Relaxed crystal structures

ZrVO4 (C2/c), relaxed in r2SCAN+U:
{"group": "I2/a", "cell": {"a": 4.859, "b": 10.408, "c": 4.995, "beta": 96.85}, "sites": [["Zr", "4e", 0.25, 0.6311, 0], ["V", "4e", 0.25, 0.0969, 0], ["O", "8f", 0.0289, 0.0354, 0.2558], ["O", "8f", 0.5149, 0.2066, 0.1504]]}

BaV4O9 (P2/c), relaxed in r2SCANh:
{"group": "P2/c", "cell": {"a": 7.759, "b": 4.973, "c": 9.298, "beta": 111.33}, "sites": [["Ba", "2e", 0, 0.1752, 0.25], ["V", "4g", 0.3079, 0.2582, 0.6541], ["V", "4g", 0.4321, 0.2485, 0.0498], ["O", "2f", 0.5, 0.4543, 0.25], ["O", "4g", 0.1104, 0.3592, 0.6536], ["O", "4g", 0.2384, 0.0887, 0.0577], ["O", "4g", 0.3331, 0.4074, 0.4689], ["O", "4g", 0.4181, 0.0781, 0.8549]]}

BaV4O9 (P4/n), relaxed in r2SCANh:
{"group": "P4/n", "origin": 2, "cell": {"a": 8.299, "c": 5.949}, "sites": [["Ba", "2c", 0.25, 0.25, 0.6259], ["V", "8g", 0.5366, 0.3413, 0.108], ["O", "8g", 0.5119, 0.3313, 0.3739], ["O", "8g", 0.3572, 0.4586, -0.0287], ["O", "2a", 0.25, 0.75, 0]]}
